Relaxed surfaces of ZrPCuS (P3m1)

Miller indices refer to the conventional cell with roughly a = 3.8 Å, c = 5.9 Å. A slab's termination, or an adsorbate's site, needn't be the most stable one. Unless it was free, the lattice is the bulk crystal's, which may come from another functional.

A (0001) slab (3 Cu, 3 P, 3 S and 3 Zr atoms), relaxed in r2SCAN with the first 4 atoms held:
12
Lattice="3.7605 0 0 -1.8803 3.2567 0 0 0 30.467" pbc="T T F"
S 0 2.171 13.425
Zr 0 0 14.921
P 1.88 1.086 16.404
Cu 0 2.171 17.042
S 0 2.171 7.496
Zr 0 0 8.896
P 1.88 1.086 10.477
Cu 0 2.171 11.101
S 0 2.171 19.362
Zr 0 0 20.816
P 1.88 1.086 22.446
Cu 0 2.171 22.707

A (11-20) slab (7 Cu, 7 P, 7 S and 7 Zr atoms), relaxed in r2SCAN:
28
Lattice="5.9245 0 0 0 6.5134 0 0 0 26.2815" pbc="T T F"
P 1.25 5.335 7.341
S 4.47 1.255 7.424
Zr 5.818 3.303 7.838
Cu 2.377 0.667 7.884
Zr 5.903 0.026 9.279
Cu 2.078 4.4 9.317
P 1.52 2.184 9.353
S 4.381 4.394 9.493
P 1.476 5.458 11.239
Cu 2.153 1.111 11.255
S 4.449 1.105 11.27
Zr 0.039 3.272 11.33
Zr 0.018 0.015 13.141
P 1.544 2.198 13.141
Cu 2.146 4.394 13.141
S 4.444 4.364 13.141
Cu 2.153 1.111 15.026
S 4.449 1.105 15.012
Zr 0.039 3.272 14.951
P 1.476 5.458 15.043
S 4.381 4.394 16.788
P 1.52 2.184 16.929
Zr 5.903 0.026 17.003
Cu 2.078 4.4 16.965
Cu 2.377 0.667 18.398
Zr 5.818 3.303 18.444
S 4.47 1.255 18.858
P 1.25 5.335 18.941

A (10-13) slab (7 Cu, 7 P, 7 S and 7 Zr atoms), relaxed in r2SCAN with the first 9 atoms held:
28
Lattice="3.7605 0 0 1.8803 11.4261 0 0 0 26.5538" pbc="T T F"
Zr 1.88 8.93 11.594
Cu 3.761 0.46 12.282
P 3.761 10.627 12.299
S 1.88 4.441 12.566
Zr 3.761 6.145 13.283
P 1.88 7.842 13.988
Cu 3.761 9.101 13.971
S 3.761 1.656 14.255
Zr 1.88 3.36 14.971
S 1.88 1.275 7.507
Zr 3.761 2.899 8.308
P 1.88 4.69 8.65
S 1.88 9.945 9.225
Cu 3.761 5.594 9.348
Zr 1.88 0.197 9.823
Cu 1.88 3.289 10.536
P 3.761 1.975 10.632
S 3.761 7.196 10.89
P 3.761 5.067 15.715
Cu 1.88 6.333 15.696
S 3.761 10.368 15.861
Zr 3.761 0.608 16.67
Cu 3.761 3.413 17.181
P 1.88 2.299 17.544
S 1.88 7.503 17.689
Zr 3.761 9.164 18.012
Cu 1.88 0.469 18.85
P 1.88 10.71 19.06

A (10-11) slab (6 Cu, 6 P, 6 S and 6 Zr atoms), relaxed in r2SCAN with the first 8 atoms held:
24
Lattice="3.7605 0 0 1.8803 6.7606 0 0 0 30.3808" pbc="T T F"
Cu 3.761 4.961 13.208
P 1.88 3.878 13.852
Zr 3.761 2.056 14.089
S 1.88 0.221 14.319
Cu 1.88 3.392 16.062
P 3.761 2.31 16.706
Zr 1.88 0.487 16.943
S 1.88 5.413 17.173
P 3.761 0.006 7.929
Cu 1.88 1.13 8.118
Zr 3.761 5.116 8.525
S 1.88 3.27 8.605
Cu 1.88 6.53 10.282
P 3.761 5.451 11.011
Zr 1.88 3.589 11.24
S 3.761 1.764 11.471
Cu 3.761 1.807 18.904
P 1.88 0.768 19.615
Zr 1.88 5.755 19.801
S 3.761 3.877 19.876
Cu 1.88 0.179 21.864
Zr 3.761 3.937 22.333
P 1.88 5.759 22.436
S 1.88 2.288 22.85
